Relaxed surfaces of Ti18S19 (Cm)

Miller indices refer to the conventional cell with roughly a = 8.6 Å, b = 3.3 Å, c = 39.9 Å, beta = 92.5°. A slab's termination, or an adsorbate's site, needn't be the most stable one. Unless it was free, the lattice is the bulk crystal's, which may come from another functional.

A (001) slab (19 S and 18 Ti atoms), relaxed in r2SCAN with the first 27 atoms held:
37
Lattice="3.2631 0 0 -1.6315 4.2896 0 0 0 52.7895" pbc="T T F"
Ti 1.632 2.382 11.827
S 0 2.968 13.602
Ti 0 0.509 13.954
S 1.632 1.091 15.725
Ti 0 2.923 16.077
S 1.632 3.506 17.847
Ti 1.632 1.049 18.2
S 0 1.632 19.97
Ti 1.632 3.464 20.323
S 0 4.047 22.092
Ti 0 1.59 22.445
S 1.632 2.173 24.214
Ti 0 4.005 24.567
S 0 0.298 26.337
Ti 1.632 2.131 26.69
S 0 2.714 28.459
Ti 0 0.257 28.812
S 1.632 0.839 30.582
Ti 0 2.672 30.935
S 1.632 3.255 32.704
Ti 1.632 0.798 33.058
S 0 1.38 34.827
Ti 1.632 3.213 35.18
S 0 3.794 36.949
Ti 0 1.339 37.304
S 1.632 1.914 39.072
Ti 0 3.752 39.427
S 1.632 0.036 7.161
Ti 0 1.753 7.7
S 1.632 2.412 9.365
Ti 0 4.267 9.662
S 0 0.549 11.474
S 0 0.032 41.213
Ti 1.632 1.885 41.533
S 0 2.345 43.271
Ti 1.632 4.287 43.918
S 1.632 0.386 45.468

A (10-1) slab (57 S and 54 Ti atoms), relaxed in r2SCAN with the first 41 atoms held:
111
Lattice="3.2631 0 0 0 40.4457 0 0 0 27.4348" pbc="T T F"
Ti 1.632 4.361 11.581
S 1.632 38.705 11.623
Ti 0 8.639 11.75
S 0 2.524 11.848
Ti 1.632 12.916 11.916
S 1.632 6.799 12.031
Ti 0 17.192 12.081
S 0 11.075 12.199
Ti 1.632 21.468 12.247
S 1.632 15.351 12.364
Ti 0 25.744 12.413
S 0 19.627 12.53
Ti 1.632 30.021 12.58
S 1.632 23.903 12.696
Ti 0 34.298 12.758
S 0 28.178 12.862
S 1.632 32.454 13.037
S 0 36.606 13.241
Ti 1.632 1.867 13.61
Ti 0 6.146 13.782
S 0 0.077 13.851
Ti 1.632 10.424 13.949
S 1.632 4.307 14.058
Ti 0 14.7 14.114
S 0 8.583 14.231
Ti 1.632 18.976 14.28
S 1.632 12.859 14.397
Ti 0 23.252 14.445
S 0 17.135 14.563
Ti 1.632 27.529 14.611
S 1.632 21.411 14.728
Ti 0 31.81 14.777
S 0 25.687 14.894
Ti 1.632 36.227 14.952
S 1.632 29.963 15.063
S 0 34.238 15.25
Ti 1.632 39.76 15.638
Ti 0 3.655 15.812
S 0 37.998 15.854
Ti 1.632 7.932 15.981
S 1.632 1.817 16.079
S 1.632 3.41 7.524
Ti 0 5.151 7.608
S 0 7.579 7.632
Ti 1.632 9.404 7.708
S 1.632 11.832 7.791
Ti 0 13.667 7.873
S 0 16.096 7.956
Ti 1.632 17.933 8.038
S 1.632 20.364 8.121
Ti 0 22.201 8.203
S 0 24.631 8.286
Ti 1.632 26.466 8.367
S 1.632 28.892 8.453
Ti 0 30.721 8.532
S 0 33.146 8.639
Ti 1.632 35 8.745
S 1.632 37.279 8.813
Ti 0 2.633 9.374
Ti 1.632 6.891 9.516
S 1.632 0.804 9.579
Ti 0 11.155 9.667
Ti 1.632 15.426 9.832
S 0 5.054 9.914
S 1.632 9.308 10.04
Ti 0 19.698 9.998
S 0 13.573 10.204
Ti 1.632 23.97 10.164
Ti 0 28.24 10.331
S 1.632 17.845 10.369
S 0 22.118 10.534
Ti 1.632 32.518 10.499
S 1.632 26.39 10.7
Ti 0 36.979 10.652
S 0 30.661 10.865
S 1.632 34.947 11.061
Ti 0 0.059 11.354
S 0 6.072 16.229
Ti 0 12.213 16.181
Ti 1.632 16.49 16.35
S 1.632 10.351 16.403
Ti 0 20.765 16.515
S 0 14.629 16.576
S 1.632 18.905 16.742
Ti 1.632 25.038 16.678
Ti 0 29.307 16.841
S 0 23.179 16.907
Ti 1.632 33.587 17.049
S 1.632 27.448 17.071
S 0 31.726 17.232
S 1.632 35.997 17.508
Ti 0 1.109 17.688
Ti 1.632 5.359 17.862
Ti 0 9.625 18.035
Ti 1.632 13.905 18.212
S 1.632 39.836 18.244
S 0 3.624 18.325
Ti 0 18.184 18.378
Ti 0 37.82 18.362
S 1.632 7.891 18.497
Ti 1.632 22.458 18.543
S 0 12.168 18.683
Ti 0 26.726 18.707
S 1.632 16.448 18.852
Ti 1.632 30.975 18.857
S 0 20.723 19.018
S 1.632 24.993 19.182
Ti 0 35.231 19.224
S 0 29.248 19.347
S 1.632 33.413 19.545
S 1.632 36.969 20.14

A (312) slab (95 S and 90 Ti atoms), relaxed in r2SCAN with the first 48 atoms held:
185
Lattice="6.5083 0 0 -2.8625 40.3039 0 0 0 24.1167" pbc="T T F"
Ti 3.988 8.289 10.342
Ti 1.527 10.442 10.315
Ti 5.572 12.591 10.286
Ti 3.11 14.74 10.258
Ti 2.395 3.855 10.368
Ti -0.049 6.14 10.38
S 1.562 1.762 11.608
S 1.178 39.877 11.648
S -0.374 35.613 11.746
S 3.665 37.763 11.71
S 0.51 29.166 11.837
S -1.953 31.315 11.808
S 2.092 33.463 11.779
S 1.388 22.721 11.923
S -1.074 24.869 11.894
S 2.972 27.018 11.866
S 4.73 14.127 12.036
S 2.267 16.276 12.008
S -0.195 18.424 11.979
S 3.851 20.572 11.951
S 5.615 7.68 12.129
S 3.148 9.83 12.096
S 0.684 11.979 12.065
Ti -1.98 33.771 12.131
Ti 2.064 35.92 12.101
Ti -0.4 38.073 12.07
Ti -2.859 40.281 12.055
S 4.07 3.492 12.246
S 1.578 5.528 12.168
Ti 1.361 25.176 12.244
Ti -1.101 27.324 12.216
Ti 2.945 29.473 12.188
Ti 0.483 31.621 12.159
Ti 2.24 18.73 12.33
Ti -0.222 20.879 12.301
Ti 3.823 23.027 12.273
Ti 5.581 10.135 12.444
Ti 3.118 12.285 12.415
Ti 0.656 14.433 12.387
Ti 4.702 16.582 12.358
Ti -0.059 3.549 12.497
Ti 4.006 5.834 12.509
Ti 1.534 7.983 12.471
S 5.617 1.455 13.736
S 1.211 37.457 13.838
S -1.276 39.571 13.777
S -0.362 33.157 13.908
S 3.68 35.307 13.875
S 5.466 2.299 6.691
S 2.29 0.122 7.385
S -1.976 36.228 7.429
S 2.048 38.405 7.41
S 1.4 27.642 7.545
S -1.064 29.799 7.517
S 2.975 31.933 7.489
S 0.508 34.102 7.461
S 2.279 21.198 7.631
S -0.182 23.347 7.602
S 3.864 25.498 7.574
S 3.151 14.747 7.743
S 0.69 16.896 7.694
S 4.739 19.047 7.661
S 2.569 4.214 7.767
S 4.049 8.324 7.828
S 1.574 10.456 7.801
S -0.895 12.6 7.772
Ti 4.577 0.511 7.893
S 0.055 6.214 7.854
Ti -1.177 32.177 8.024
Ti 2.874 34.298 8.002
Ti 0.369 36.485 7.972
Ti -2.066 38.598 7.961
Ti 2.177 23.573 8.139
Ti -0.285 25.72 8.112
Ti 3.758 27.874 8.081
Ti 1.298 30.012 8.057
Ti 3.05 17.122 8.231
Ti 0.591 19.272 8.197
Ti 4.638 21.423 8.168
Ti 4.809 3.747 8.312
Ti -0.086 8.544 8.348
Ti 3.928 10.697 8.332
Ti 1.467 12.827 8.3
Ti -0.999 14.975 8.268
Ti 2.377 6.461 8.379
S 3.534 40.21 9.519
S 3.954 2.014 9.605
S 2.058 35.905 9.63
S -0.427 38.056 9.617
S -1.085 27.313 9.749
S 2.961 29.46 9.723
S 0.494 31.609 9.691
S -1.972 33.757 9.669
S -0.206 20.866 9.835
S 3.841 23.016 9.806
S 1.379 25.164 9.779
Ti 2.352 0.244 9.876
S 0.664 14.418 9.931
S 4.713 16.568 9.899
S 2.255 18.718 9.865
Ti -2.001 36.224 9.94
Ti 2.019 38.361 9.929
S 1.549 7.989 10.041
S 5.591 10.121 9.992
S 3.125 12.271 9.966
Ti 1.364 27.635 10.048
Ti -1.1 29.784 10.02
Ti 2.943 31.932 9.992
Ti 0.475 34.079 9.967
S 0.013 3.776 10.062
S 4.017 5.809 10.07
Ti 2.242 21.19 10.133
Ti -0.219 23.339 10.104
Ti 3.827 25.488 10.076
Ti 0.655 16.893 10.194
Ti 4.703 19.041 10.163
S -1.949 28.859 13.935
S 2.095 31.006 13.902
S 1.394 20.269 14.045
S -1.069 22.416 14.016
S 2.977 24.564 13.989
S 0.513 26.711 13.959
S 2.277 13.825 14.133
S -0.188 15.973 14.103
S 3.857 18.121 14.074
S 3.196 7.384 14.208
S 0.706 9.527 14.185
S 4.743 11.676 14.162
Ti 3.661 37.758 14.242
Ti 1.237 39.907 14.243
S 1.706 3.158 14.319
S 5.692 5.179 14.261
Ti -1.977 31.315 14.343
Ti 2.078 33.47 14.323
Ti -0.4 35.612 14.297
Ti -1.091 24.879 14.425
Ti 2.951 27.025 14.397
Ti 0.493 29.174 14.368
Ti 2.252 16.289 14.542
Ti -0.212 18.437 14.511
Ti 3.834 20.585 14.482
Ti 1.37 22.732 14.454
Ti 4.065 3.27 14.599
Ti 3.148 9.832 14.638
Ti 0.673 11.993 14.602
Ti 4.717 14.141 14.572
Ti 1.618 5.534 14.684
Ti 5.628 7.669 14.662
S 2.817 39.238 16.045
Ti -1.104 39.525 16.1
S -0.351 30.72 16.248
Ti 2.098 30.999 16.233
S 3.681 32.814 16.239
Ti -0.406 33.199 16.24
S 1.231 35.037 16.199
Ti 3.711 35.236 16.199
S -1.292 37.092 16.17
Ti 1.109 37.568 16.165
Ti -1.074 22.441 16.348
S 0.526 24.271 16.334
Ti 2.966 24.594 16.322
S 4.574 26.426 16.302
Ti 0.512 26.725 16.29
S 2.104 28.555 16.281
Ti -1.97 28.893 16.268
S 3.149 1.136 16.358
S 3.878 15.692 16.446
Ti -0.189 16.005 16.435
S 1.411 17.838 16.418
Ti 3.853 18.152 16.406
S -1.054 19.982 16.39
Ti 1.388 20.299 16.377
S 2.991 22.131 16.36
Ti 3.236 7.415 16.523
S 4.814 9.248 16.541
Ti 0.742 9.564 16.512
S 2.322 11.402 16.505
Ti 4.762 11.703 16.494
S -0.161 13.545 16.473
Ti 2.278 13.861 16.464
Ti 1.816 3.124 16.591
S 3.365 4.928 16.571
Ti 5.834 5.21 16.603
S 0.801 7.108 16.571
S -0.051 3.402 17.88

A (313) slab (95 S and 90 Ti atoms), relaxed in r2SCAN with the first 65 atoms held:
185
Lattice="6.5083 0 0 -0.4085 40.666 0 0 0 24.8742" pbc="T T F"
Ti 0.623 24.654 10.509
Ti 4.669 26.801 10.593
S 5.4 35.101 10.563
S 2.934 37.25 10.642
Ti 2.207 28.948 10.678
S 0.464 39.399 10.718
S 4.894 0.847 10.768
S 2.416 3.035 10.842
Ti -0.256 31.095 10.762
Ti 3.79 33.242 10.846
Ti 1.328 35.39 10.93
Ti 5.372 37.538 11.012
Ti 2.907 39.69 11.095
Ti 0.857 1.229 11.195
S 4.923 4.729 11.57
S 2.432 6.767 11.599
S -0.04 8.918 11.672
Ti 0.795 4.773 11.823
S 4.002 11.066 11.751
S 1.538 13.214 11.834
S 5.583 15.361 11.917
Ti 4.859 7.054 11.955
Ti 2.388 9.202 12.029
S 3.121 17.508 12.001
Ti -0.073 11.353 12.115
S 0.658 19.655 12.085
Ti 3.972 13.501 12.198
S 4.704 21.802 12.169
Ti 1.51 15.648 12.283
S 2.242 23.949 12.253
S -0.22 26.096 12.337
Ti 5.556 17.795 12.367
S 3.826 28.243 12.421
Ti 3.094 19.942 12.451
Ti 0.631 22.089 12.535
S 1.363 30.39 12.505
Ti 4.677 24.236 12.619
S 5.409 32.537 12.589
Ti 2.215 26.383 12.703
S 2.946 34.684 12.673
Ti -0.247 28.53 12.787
S 0.48 36.832 12.752
S 4.518 38.981 12.828
S 2.44 0.43 12.878
Ti 3.799 30.677 12.872
S 6.47 2.618 12.951
Ti 1.336 32.825 12.956
Ti 5.382 34.973 13.04
Ti 2.918 37.121 13.122
Ti 0.454 39.272 13.204
Ti 4.912 0.812 13.305
S 2.469 4.312 13.679
S -0.022 6.35 13.708
S 4.014 8.501 13.782
Ti 4.849 4.356 13.933
S 1.548 10.649 13.861
S 5.592 12.796 13.944
S 3.129 14.943 14.027
Ti 2.405 6.637 14.065
Ti -0.066 8.785 14.139
S 0.667 17.091 14.111
Ti 3.981 10.936 14.225
S 4.713 19.237 14.195
Ti 1.518 13.084 14.308
S 2.25 21.384 14.279
S 4.262 6.565 6.092
S 0.995 7.66 7.297
S 4.972 9.846 7.4
S 2.465 11.926 7.47
S -0.011 14.082 7.549
S 4.022 16.216 7.638
Ti 3.35 7.884 7.727
S 1.556 18.367 7.721
Ti 5.387 5.604 7.83
S 5.598 20.51 7.806
Ti 0.828 9.967 7.92
S 3.131 22.657 7.893
Ti 4.819 12.169 8.019
S 0.665 24.799 7.997
S 4.2 3.576 8.132
Ti 2.352 14.262 8.104
S 4.708 26.945 8.082
Ti -0.131 16.427 8.185
S 2.244 29.086 8.168
Ti 3.918 18.558 8.269
S -0.217 31.238 8.251
S 3.826 33.374 8.333
Ti 1.447 20.711 8.355
Ti 5.491 22.851 8.445
S 1.368 35.546 8.411
Ti 3.024 24.999 8.534
S 5.412 37.679 8.484
Ti 0.559 27.14 8.624
S 2.963 39.883 8.581
S 0.803 1.208 8.667
Ti 4.603 29.289 8.706
Ti 2.143 31.428 8.793
Ti -0.322 33.587 8.864
Ti 3.731 35.715 8.946
Ti 1.256 37.909 9.014
Ti 5.359 40.031 9.098
Ti 3.119 1.648 9.186
S 0.846 5.084 9.321
S 4.858 7.154 9.504
S 2.456 9.333 9.572
S -0.027 11.477 9.654
S 4.005 13.63 9.747
Ti 3.271 5.139 9.764
Ti 0.839 7.464 9.768
S 1.534 15.77 9.819
Ti 4.893 9.627 9.878
S 5.577 17.918 9.908
Ti 2.413 11.785 9.967
S 3.112 20.061 9.989
Ti -0.06 13.934 10.051
Ti 3.981 16.079 10.137
S 0.647 22.206 10.078
Ti 1.516 18.223 10.221
S 4.688 24.351 10.164
Ti 5.559 20.368 10.306
S 2.222 26.495 10.254
S -0.241 28.643 10.338
Ti 3.095 22.513 10.392
S 3.806 30.789 10.424
S 1.341 32.939 10.502
S -0.215 23.531 14.333
S 3.831 25.679 14.417
Ti 5.566 15.233 14.455
Ti 3.103 17.381 14.544
S 1.368 27.825 14.498
Ti 0.641 19.528 14.628
S 5.416 29.971 14.586
Ti 4.689 21.676 14.708
S 2.952 32.114 14.662
Ti 2.223 23.823 14.789
S 0.495 34.261 14.756
S 4.537 36.396 14.824
Ti -0.236 25.97 14.87
S 2.089 38.561 14.907
S 6.507 -0.003 14.955
Ti 3.806 28.115 14.954
Ti 1.351 30.261 15.036
Ti 5.39 32.402 15.119
S 4.128 2.226 15.233
Ti 2.942 34.548 15.206
Ti 0.472 36.692 15.285
Ti 4.555 38.826 15.344
Ti 2.534 0.323 15.5
Ti 2.495 3.841 15.928
S 3.97 5.884 16
Ti 6.403 6.323 16.006
S 1.556 8.085 16.065
Ti 3.981 8.387 16.092
S 5.589 10.221 16.154
Ti 1.522 10.542 16.173
S 3.133 12.371 16.217
S 0.194 4.111 16.279
Ti 5.574 12.671 16.26
S 0.674 14.51 16.32
Ti 3.111 14.827 16.346
S 4.718 16.665 16.425
Ti 0.655 16.973 16.433
S 2.255 18.817 16.507
Ti 4.7 19.128 16.518
S -0.206 20.966 16.588
Ti 2.237 21.283 16.602
S 3.845 23.122 16.663
Ti -0.216 23.424 16.662
S 1.378 25.258 16.747
Ti 3.816 25.588 16.747
S 5.431 27.416 16.824
Ti 1.371 27.71 16.826
S 2.96 29.54 16.917
Ti 5.393 29.883 16.918
S 0.511 31.708 16.989
Ti 2.965 31.981 16.989
S 4.546 33.797 17.089
Ti 0.459 34.187 17.092
S 2.113 36.009 17.149
Ti 4.602 36.216 17.152
S 6.113 38.069 17.206
Ti 2.013 38.519 17.244
S 3.722 40.185 17.217
Ti -0.163 40.528 17.258
S 1.678 1.675 17.382

A (310) slab (95 S and 90 Ti atoms), relaxed in r2SCAN with the first 85 atoms held:
185
Lattice="6.5083 0 0 -1.2622 39.9188 0 0 0 27.7289" pbc="T T F"
S 5.67 3.337 11.538
Ti 5.606 5.694 11.55
S 2.997 20.211 11.573
Ti 2.97 22.686 11.631
S 0.357 37.201 11.649
Ti 0.342 39.741 11.723
Ti 1.542 3.421 11.782
S 5.459 18.078 11.83
Ti 5.432 20.553 11.888
S 2.827 35.067 11.914
Ti 2.8 37.547 11.974
S 1.413 15.945 12.088
Ti 1.386 18.42 12.146
S 5.293 32.933 12.176
Ti 5.265 35.41 12.234
S 3.876 13.812 12.345
Ti 3.848 16.287 12.403
S 1.248 30.799 12.435
Ti 1.221 33.276 12.493
S -0.17 11.679 12.603
Ti -0.198 14.154 12.661
S 3.71 28.666 12.692
Ti 3.683 31.142 12.751
S 2.294 9.545 12.862
Ti 2.264 12.02 12.918
S -0.336 26.533 12.95
Ti -0.363 29.009 13.008
S 4.761 7.412 13.125
S 0.709 1.471 13.237
Ti 4.728 9.886 13.176
S 2.127 24.4 13.207
Ti 2.1 26.875 13.266
S 0.725 5.276 13.393
Ti 0.681 7.749 13.432
S 4.589 22.267 13.465
Ti 4.562 24.742 13.523
S 1.925 39.218 13.512
S 3.216 3.26 13.688
Ti 3.152 5.616 13.7
S 0.543 20.134 13.722
Ti 0.516 22.609 13.78
S 4.411 37.123 13.798
Ti 5.596 3.343 13.931
Ti 4.396 39.663 13.873
S 3.005 18.001 13.979
Ti 2.978 20.476 14.038
S 0.373 34.989 14.064
Ti 0.346 37.47 14.123
S 5.468 15.868 14.237
Ti 5.44 18.343 14.295
S 2.839 32.855 14.326
Ti 2.811 35.333 14.383
S 1.422 13.734 14.494
Ti 1.394 16.209 14.552
S 5.302 30.722 14.584
Ti 5.275 33.199 14.643
S 3.885 11.601 14.752
Ti 3.857 14.076 14.81
S 1.256 28.589 14.842
Ti 1.229 31.064 14.9
S -0.16 9.468 15.012
Ti -0.19 11.943 15.067
S 3.719 26.456 15.099
Ti 3.692 28.931 15.158
S 2.307 7.334 15.274
Ti 2.274 9.809 15.325
S 4.763 1.394 15.387
S -0.327 24.322 15.356
Ti -0.354 26.797 15.415
S 4.779 5.199 15.542
Ti 4.735 7.671 15.581
S 2.135 22.189 15.614
Ti 2.108 24.664 15.672
S -0.529 39.141 15.661
S 0.762 3.182 15.837
Ti 0.698 5.539 15.849
S 4.597 20.056 15.871
Ti 4.57 22.531 15.93
S 1.957 37.045 15.947
Ti 1.942 39.586 16.022
Ti 3.142 3.266 16.08
S 0.551 17.923 16.129
Ti 0.524 20.398 16.187
S 4.427 34.911 16.213
Ti 4.401 37.392 16.273
S 5.049 37.107 7.23
S 1.206 34.987 7.565
S 3.697 33.015 7.823
Ti 0.8 37.292 7.946
S -0.344 30.895 8.087
Ti 3.551 35.428 8.077
S 2.128 28.792 8.333
Ti -0.471 33.287 8.366
S 4.594 26.665 8.593
Ti 2.008 31.2 8.593
S 0.548 24.543 8.85
Ti 4.484 29.072 8.855
S 0.208 39.353 8.994
S 3.01 22.42 9.124
Ti 0.444 26.955 9.102
S 5.472 20.293 9.378
Ti 2.906 24.827 9.366
S 2.723 37.253 9.475
S 1.426 18.164 9.635
Ti 5.37 22.702 9.625
Ti 5.184 37.531 9.732
S 5.216 35.072 9.804
S 3.889 16.031 9.892
Ti 1.318 20.575 9.88
Ti 2.394 39.653 9.939
Ti 3.785 18.442 10.132
S 1.216 32.949 10.062
Ti 1.149 35.419 10.062
S -0.155 13.899 10.15
S 3.685 30.836 10.306
Ti 3.646 33.31 10.328
S 2.308 11.769 10.407
Ti -0.261 16.311 10.389
S 2.771 1.787 10.642
Ti 2.204 14.181 10.645
S -0.353 28.709 10.565
Ti -0.38 31.186 10.576
S 4.774 9.638 10.663
S 2.11 26.587 10.82
Ti 2.091 29.067 10.826
S 0.749 7.518 10.901
Ti 4.667 12.048 10.905
S 4.572 24.458 11.082
Ti 4.556 26.939 11.082
S 3.218 5.408 11.175
Ti 0.626 9.924 11.158
S 0.525 22.329 11.341
Ti 0.511 24.812 11.339
S 4.366 39.322 11.305
Ti 3.098 7.806 11.408
S 3.013 15.793 16.354
Ti 0.38 35.247 16.372
Ti 2.986 18.284 16.504
S 5.479 13.662 16.608
Ti 2.829 33.115 16.63
S 0.386 32.802 16.654
Ti 5.449 16.153 16.761
S 1.441 11.532 16.865
S 2.849 30.667 16.898
Ti 5.291 30.978 16.886
Ti 1.409 14.024 17.014
S 3.914 9.402 17.113
Ti 1.237 28.849 17.143
S 5.306 28.533 17.16
Ti 6.314 0.996 17.312
Ti 3.877 11.895 17.269
S -0.098 7.28 17.366
S 1.261 26.403 17.413
Ti 3.702 26.712 17.401
Ti -0.155 9.756 17.533
S 2.234 1.345 17.627
S 2.432 5.122 17.662
S 3.724 24.272 17.67
Ti -0.346 24.585 17.66
Ti 2.337 7.616 17.784
S 3.55 39.031 17.832
S 4.876 3.044 17.948
S -0.322 22.144 17.923
Ti 2.115 22.462 17.917
Ti 4.848 5.493 18.019
S 2.137 20.025 18.197
Ti 4.579 20.336 18.176
Ti 0.787 3.355 18.273
Ti 0.541 18.207 18.434
S 4.61 17.896 18.467
S 0.573 15.767 18.72
Ti 3.009 16.082 18.669
Ti 5.484 13.953 18.921
S 3.046 13.643 18.965
S 5.528 11.521 19.225
Ti 1.452 11.829 19.177
Ti 3.961 9.692 19.423
S 1.523 9.397 19.483
S 4.008 7.27 19.737
Ti -0.082 7.604 19.665
S 0.041 1.565 19.846
S 0.06 5.161 19.99
Ti 2.546 5.4 20.002
Ti 5.071 3.332 20.219
S 3.228 3.817 21.508

A (311) slab (95 S and 90 Ti atoms), relaxed in r2SCAN with the first 73 atoms held:
185
Lattice="6.5083 0 0 1.1918 40.0541 0 0 0 26.046" pbc="T T F"
S 6.313 18.394 10.963
Ti 3.823 23.006 11.011
S 2.267 16.25 11.105
S 4.73 14.106 11.248
Ti 6.286 20.862 11.154
Ti 2.24 18.718 11.296
S 0.684 11.962 11.391
Ti 4.702 16.575 11.439
S 1.562 1.736 11.477
S 3.148 9.818 11.536
Ti 0.656 14.431 11.581
S 5.232 39.606 11.634
S 5.615 7.674 11.683
Ti 3.118 12.286 11.724
S 1.578 5.527 11.837
S 1.211 37.499 11.808
Ti 5.581 10.142 11.867
S 4.07 3.497 12.022
Ti 1.534 7.993 12.008
S 3.68 35.353 11.959
Ti 1.196 40.031 12.018
S 6.147 33.209 12.106
Ti 4.006 5.85 12.161
S 2.101 31.064 12.249
Ti 3.654 37.827 12.151
Ti 6.45 3.567 12.27
Ti 6.119 35.679 12.296
S 4.564 28.92 12.392
Ti 2.075 33.535 12.441
S 7.026 26.777 12.534
Ti 4.537 31.389 12.583
S 2.98 24.633 12.677
Ti 6.999 29.245 12.726
S 5.443 22.489 12.82
Ti 2.953 27.101 12.868
S 1.397 20.345 12.962
Ti 5.415 24.957 13.011
S 3.859 18.201 13.105
S 6.321 16.057 13.247
Ti 1.369 22.813 13.153
Ti 3.832 20.669 13.296
S 2.276 13.913 13.39
Ti 6.294 18.526 13.438
S 4.738 11.77 13.533
S 5.617 1.543 13.619
Ti 2.248 16.382 13.581
S 0.694 9.625 13.678
Ti 4.71 14.238 13.723
S 3.161 7.481 13.825
S 2.778 39.414 13.776
Ti 0.664 12.094 13.866
S 5.265 37.306 13.95
S 5.633 5.334 13.979
Ti 3.127 9.949 14.009
S 1.226 35.161 14.101
S 1.616 3.304 14.164
Ti 5.589 7.801 14.15
S 3.693 33.016 14.248
Ti 5.25 39.839 14.16
Ti 1.552 5.657 14.303
Ti 1.2 37.635 14.293
Ti 3.996 3.375 14.412
S 6.156 30.872 14.391
Ti 3.665 35.487 14.438
S 2.11 28.728 14.534
Ti 6.129 33.342 14.583
S 4.572 26.584 14.677
Ti 2.083 31.197 14.725
S 7.035 24.44 14.819
Ti 4.545 29.053 14.868
S 2.989 22.296 14.962
Ti 7.008 26.908 15.01
S 5.451 20.152 15.104
S 3.396 39.707 7.195
S 6.055 37.777 7.483
S 2.053 35.706 7.622
S 4.542 33.576 7.764
S 7.021 31.44 7.902
Ti 4.421 0.039 7.987
S 2.983 29.301 8.045
Ti 1.894 38.109 8.038
S 5.448 27.159 8.189
Ti 4.396 35.963 8.17
S 1.402 25.017 8.335
Ti 6.899 33.832 8.295
Ti 2.87 31.694 8.434
S 3.863 22.875 8.498
S 6.325 20.739 8.638
Ti 5.342 29.556 8.572
Ti 1.298 27.414 8.715
S 3.579 2.105 8.834
S 2.28 18.598 8.777
S 4.742 16.457 8.919
Ti 3.761 25.271 8.863
Ti 6.222 23.132 9.011
S 0.697 14.311 9.061
S 3.162 12.171 9.203
Ti 2.176 20.99 9.157
S 5.629 10.024 9.347
Ti 4.635 18.853 9.292
Ti 0.594 16.706 9.429
S 1.598 7.899 9.483
S 7.535 39.872 9.484
S 0.186 3.802 9.6
Ti 3.055 14.568 9.571
Ti 2.351 0.143 9.743
S 4.092 5.755 9.65
Ti 5.524 12.418 9.714
S 3.578 37.658 9.703
S 6.094 35.514 9.841
Ti 1.475 10.295 9.856
Ti 3.964 8.136 9.992
S 2.07 33.374 9.981
Ti 6.036 37.986 9.995
Ti 6.443 6.058 10.113
S 4.543 31.233 10.123
Ti 2.03 35.847 10.134
Ti 2.462 3.595 10.239
S 7.009 29.093 10.265
Ti 4.517 33.709 10.267
S 2.965 26.952 10.409
Ti 6.988 31.571 10.404
Ti 2.947 29.431 10.545
S 5.426 24.809 10.557
S 1.378 22.666 10.704
Ti 5.412 27.289 10.688
S 3.839 20.523 10.848
Ti 1.367 25.147 10.834
S 1.402 18.009 15.216
Ti 2.962 24.778 15.215
S 3.866 15.865 15.357
Ti 5.424 22.633 15.364
S 6.33 13.721 15.499
Ti 1.38 20.49 15.503
S 2.289 11.577 15.644
Ti 3.84 18.346 15.642
S 4.762 9.432 15.779
Ti 6.306 16.204 15.78
S 3.163 1.346 15.92
S 0.745 7.293 15.917
Ti 2.262 14.059 15.923
S 6.791 39.218 15.965
S 3.242 5.1 16.088
Ti 4.729 11.916 16.066
Ti 0.694 9.759 16.218
S 2.772 37.152 16.25
Ti 2.747 39.699 16.228
S 5.741 3.102 16.26
Ti 5.199 37.491 16.262
Ti 3.178 7.604 16.354
S 5.298 35.007 16.402
Ti 1.27 35.257 16.418
Ti 1.596 3.199 16.54
Ti 5.668 5.486 16.486
S 1.233 32.821 16.562
Ti 3.655 33.186 16.562
S 3.705 30.71 16.698
Ti 6.157 30.987 16.702
S 6.159 28.546 16.843
Ti 2.082 28.887 16.849
S 2.113 26.428 16.998
Ti 4.561 26.724 16.992
Ti 7.017 24.596 17.139
S 4.579 24.274 17.163
S 7.046 22.135 17.302
Ti 2.982 22.44 17.283
S 2.998 19.986 17.443
Ti 5.437 20.307 17.424
Ti 1.402 18.157 17.543
S 5.467 17.848 17.576
S 1.424 15.705 17.714
Ti 3.862 16.023 17.684
Ti 6.339 13.873 17.825
S 3.896 13.565 17.85
S 6.375 11.421 18.001
Ti 2.305 11.731 17.97
S 2.362 9.275 18.148
Ti 4.804 9.578 18.101
S 0.966 1.271 18.15
Ti 0.777 7.447 18.227
S 4.849 7.124 18.288
S 0.937 4.961 18.403
Ti 3.422 5.189 18.437
Ti 5.998 3.073 18.513
S 4.166 3.538 19.835
